Relaxed structures from a DFT study of F on O's site in Y2O3 (Ia-3)

They can include metastable forms and reference structures, such as a clean host or a free molecule. Learned potentials proposed many of the starting structures, and made any amorphous part.

A periodic cell (FO95Y64, charge -1), relaxed in r2SCAN:
160
Lattice="0 -10.6089 -10.6089 10.6089 0 10.6089 -10.6089 -10.6089 0" pbc="T T T"
O -1.607 -11.883 -9.451
O -4.147 -14.305 -9.335
O -6.588 -17.086 -8.999
Y -4.965 -15.927 -7.97
Y -2.654 -13.262 -7.953
Y -0.337 -10.615 -7.959
Y -7.96 -18.56 -7.938
O -6.579 -14.756 -6.921
O -4.03 -11.764 -6.91
O 1.264 -9.451 -6.896
O -4.147 -17.524 -6.58
O -1.162 -12.217 -6.575
O -6.469 -19.607 -6.545
O -3.698 -14.637 -6.462
O -1.622 -9.334 -6.453
O -9.017 -17.181 -6.448
Y -5.308 -13.241 -5.63
Y -0.004 -7.958 -5.647
Y -2.652 -16.256 -5.308
Y -7.956 -15.57 -5.31
Y -2.672 -10.952 -5.282
Y 2.651 -10.262 -5.3
Y -5.305 -18.565 -4.955
Y -0.001 -13.261 -4.959
O -3.701 -19.946 -4.145
O -6.915 -17.193 -4.147
O -1.602 -14.643 -4.143
O 1.61 -11.885 -4.148
O -3.736 -9.332 -4.123
O -1.158 -17.526 -4.028
O -6.46 -14.328 -4.043
O -4.124 -12.23 -4.011
O 1.16 -8.999 -4.028
O -1.143 -6.896 -4.04
O -4.029 -17.072 -3.701
O -9.341 -14.768 -3.714
O 1.278 -14.757 -3.695
O -1.268 -11.766 -3.691
O 4.029 -9.452 -3.687
Y -2.659 -18.565 -2.653
Y -5.652 -15.92 -2.655
Y -0.335 -15.922 -2.651
Y -7.946 -13.262 -2.673
Y 2.654 -13.257 -2.652
Y 0.355 -10.609 -2.652
Y 5.648 -10.608 -2.651
Y -2.634 -7.956 -2.659
Y 2.653 -7.957 -2.652
Y -0.34 -5.298 -2.652
Y -2.654 -13.255 -2.647
Y -5 -10.588 -2.584
O -1.315 -20.063 -1.616
O 1.286 -17.087 -1.599
O -4.023 -14.768 -1.609
O -6.538 -11.927 -1.624
O 4.03 -11.758 -1.612
O -1.232 -9.445 -1.615
O 1.277 -6.464 -1.612
O -1.148 -14.312 -1.271
O -9.427 -12.212 -1.288
O 1.161 -12.217 -1.272
F -6.528 -9.386 -1.317
O -3.998 -8.962 -1.254
O 6.452 -8.999 -1.272
O 4.147 -6.927 -1.276
O -1.155 -3.686 -1.275
O -1.619 -17.183 -1.168
O -6.916 -14.682 -1.169
O 3.686 -14.599 -1.154
O 6.91 -11.88 -1.158
O 1.623 -9.332 -1.156
O -1.591 -6.569 -1.161
O -3.689 -11.885 -1.142
Y -0.026 -18.559 -0.328
Y -5.307 -13.292 -0.348
Y 5.304 -13.256 -0.343
Y 0.006 -7.953 -0.347
Y -7.887 -10.905 -0.067
Y 2.654 -16.237 0.006
Y -2.647 -15.57 0
Y 2.655 -10.952 0.002
Y -2.632 -10.254 -0.006
Y 7.949 -10.266 0.001
Y 2.651 -5.653 -0.003
Y -2.655 -4.968 0.003
Y 0 -13.258 0.347
Y -5.36 -8.023 0.283
Y 5.301 -7.958 0.347
Y 0.019 -2.634 0.337
O -3.71 -6.591 1.144
O 1.6 -14.63 1.162
O -1.6 -11.886 1.167
O 3.692 -9.333 1.16
O 6.917 -6.585 1.154
O 1.611 -4.027 1.157
O 1.15 -17.512 1.284
O -4.137 -14.321 1.283
O -6.449 -12.215 1.269
O 4.148 -12.212 1.27
O -6.955 -9.349 1.278
O -1.157 -8.996 1.275
O 9.437 -9.005 1.284
O 1.155 -6.904 1.274
O -1.275 -14.753 1.612
O 1.275 -11.761 1.61
O -4.042 -9.463 1.602
O 6.573 -9.451 1.611
O 4.032 -6.459 1.605
O -1.273 -4.141 1.607
O 1.287 -1.145 1.594
Y -2.657 -13.257 2.65
Y 2.654 -13.265 2.648
Y -2.669 -7.956 2.637
Y 5.65 -5.303 2.648
Y 2.652 -2.637 2.637
Y 0.34 -15.912 2.655
Y -5.66 -10.604 2.665
Y -0.35 -10.605 2.655
Y 4.955 -10.606 2.659
Y 2.647 -7.952 2.654
Y 7.956 -7.963 2.654
Y 0.344 -5.299 2.653
O -4.031 -11.774 3.704
O 1.253 -9.417 3.669
O -1.275 -6.465 3.695
O 9.33 -6.466 3.69
O 4.029 -4.151 3.697
O 1.157 -14.302 4.025
O -1.167 -12.219 4.03
O 4.133 -8.99 4.02
O 6.466 -6.911 4.017
O 1.165 -3.694 4.033
O 3.688 -11.893 4.116
O -1.613 -9.333 4.15
O 1.607 -6.572 4.147
O 6.913 -4.03 4.146
O 3.691 -1.277 4.15
Y 0.011 -7.959 4.969
Y 5.3 -2.655 4.957
Y -2.657 -10.955 5.305
Y 2.611 -10.321 5.266
Y 7.961 -5.645 5.303
Y 2.654 -4.975 5.314
Y -0.01 -13.268 5.643
Y 5.307 -7.945 5.618
O 1.574 -11.896 6.442
O 3.7 -6.624 6.488
O 8.99 -4.029 6.467
O 1.204 -9.01 6.591
O 4.138 -3.698 6.573
O 6.454 -1.613 6.582
O -1.289 -11.77 6.912
O 6.588 -6.454 6.899
Y 0.333 -10.604 7.957
Y 4.969 -5.293 7.954
Y 7.957 -2.65 7.961
Y 2.703 -8.016 8.071
O 6.583 -4.138 9.004
O 4.162 -6.779 9.36
O 1.471 -9.346 9.486
